Relaxed crystal structures

Pd8Sn (I4/mmm), relaxed in r2SCAN:
{"group": "I4/mmm", "cell": {"a": 8.348, "c": 3.967}, "sites": [["Pd", "8h", 0.333, 0.333, 0], ["Pd", "8i", 0.3341, 0, 0], ["Sn", "2a", 0, 0, 0]]}

Pd2GaTe (Pmc21), relaxed in r2SCAN:
{"group": "Pmc2_1", "cell": {"a": 3.969, "b": 6.473, "c": 5.867}, "sites": [["Pd", "2a", 0, 0.9244, 0.005], ["Pd", "2b", 0.5, 0.5432, 1.0017], ["Ga", "2a", 0, 0.3648, 0.2196], ["Te", "2b", 0.5, 0.1646, 0.8185]]}

Pd4Au3Al (C2/m), relaxed in r2SCAN:
{"group": "C2/m", "cell": {"a": 8.934, "b": 4.052, "c": 7.64, "beta": 114.64}, "sites": [["Al", "2a", 0, 0, 0], ["Pd", "4i", 0.7662, 0, 0.1232], ["Pd", "4i", 0.5054, 0, 0.2237], ["Au", "4i", 0.252, 0, 0.3655], ["Au", "2c", 0, 0, 0.5]]}

Pd6Au2Al (P42/mnm), relaxed in r2SCAN:
{"group": "P4_2/mnm", "cell": {"a": 8.262, "c": 4.042}, "sites": [["Pd", "4f", 0.3562, 0.3562, 0], ["Pd", "8i", 0.0139, 0.3292, 0], ["Au", "4g", 0.3155, 0.6845, 0], ["Al", "2a", 0, 0, 0]]}

Pd6Au2Al (C2/m), relaxed in r2SCAN:
{"group": "C2/m", "cell": {"a": 8.776, "b": 4.021, "c": 8.285, "beta": 109.49}, "sites": [["Al", "2a", 0, 0, 0], ["Pd", "4i", 0.3205, 0, 0.1087], ["Pd", "4i", 0.6506, 0, 0.2048], ["Pd", "4i", -0.0065, 0, 0.3191], ["Au", "4i", 0.3322, 0, 0.444]]}

Pd4Au3In (I4/mmm), relaxed in r2SCAN:
{"group": "I4/mmm", "cell": {"a": 4.227, "c": 14.701}, "sites": [["Pd", "8g", 0, 0.5, 0.1237], ["Au", "2a", 0, 0, 0], ["Au", "4e", 0, 0, 0.2491], ["In", "2b", 0, 0, 0.5]]}

Pd4AgAu3 (I4/mmm), relaxed in r2SCAN:
{"group": "I4/mmm", "cell": {"a": 4.011, "c": 16.029}, "sites": [["Pd", "8g", 0, 0.5, 0.1247], ["Au", "2a", 0, 0, 0], ["Au", "4e", 0, 0, 0.25], ["Ag", "2b", 0, 0, 0.5]]}
